Crystal record: Ac4SeS3Te2 (Cm)

This crystal was modelled from Ac2S2Te (P-3m1; itself a constructed crystal) by replacing 25% of the S by Se in an ordered pattern.

How was it computed?
HSE06: hybrid DFT (our DFT code), gave the structure
r2SCAN: meta-GGA DFT (our DFT code), relaxed for itself

Computing times, on virtual CPUs of a shared AMD EPYC server
Method | k-points | One run
HSE06 (our DFT code) | 6×6×6 | 2.5 min on 16 CPUs
HSE06 (VASP) | 3×3×3 | not given
r2SCAN (our DFT code) | 6×6×6 | 4.1 min on 2 CPUs
TASK (VASP) | 6×6×6 | not given
One run is the wall time to compute the 10-atom cell from scratch, at fixed geometry with those k-points, plus any analysis of its bands, orbitals and charges, which differs between methods. Semilocal runs correct the energies, forces and stresses of HSE06 (VASP) for a coarse k-mesh, and a single run's time leaves them out.

Spin-orbit coupling is left out of the properties listed below, though the crystal holds Ac and Te. The formation energy's elemental references include the S8 molecule.

Where are the atoms?
data_Ac4SeS3Te2
_symmetry_space_group_name_H-M 'Cm'
_symmetry_Int_Tables_number 8
_cell_length_a 18.212
_cell_length_b 4.927
_cell_length_c 8.551
_cell_angle_alpha 90
_cell_angle_beta 117.96
_cell_angle_gamma 90
loop_
_atom_site_label
_atom_site_fract_x
_atom_site_fract_y
_atom_site_fract_z
Se1 0.1798 0 0.8453
S1 0.6823 0 0.3495
S2 0.8181 0 0.1522
S3 0.3197 0 0.6527
Te1 0.9995 0 0.0011
Te2 0.5 0 0.498
Ac1 0.3695 0 0.0381
Ac2 0.8676 0 0.5324
Ac3 0.6307 0 0.972
Ac4 0.1327 0 0.4586

What does the calculation predict?
Property | HSE06 | r2SCAN
Band gap (eV) | 2.94 | 2.57
Formation energy (eV/atom) | −2.275 | −2.351
Volume per atom (Å³) | 33.88 | 34.25

In HSE06 the gap is indirect; the valence edge is mainly Te p, S p and Se p. The hybrid DD-RSH-CAM in the program VASP has no result, as it needs a permittivity, and no sound one was reached.

What is known of its stability?
At 0 K, PBEsol in our DFT code finds no imaginary vibration at the zone centre. Its HSE06 energy of mixing from Ac2S2Te and Ac2Se2Te in the P-3m1 structure is +6 meV/atom.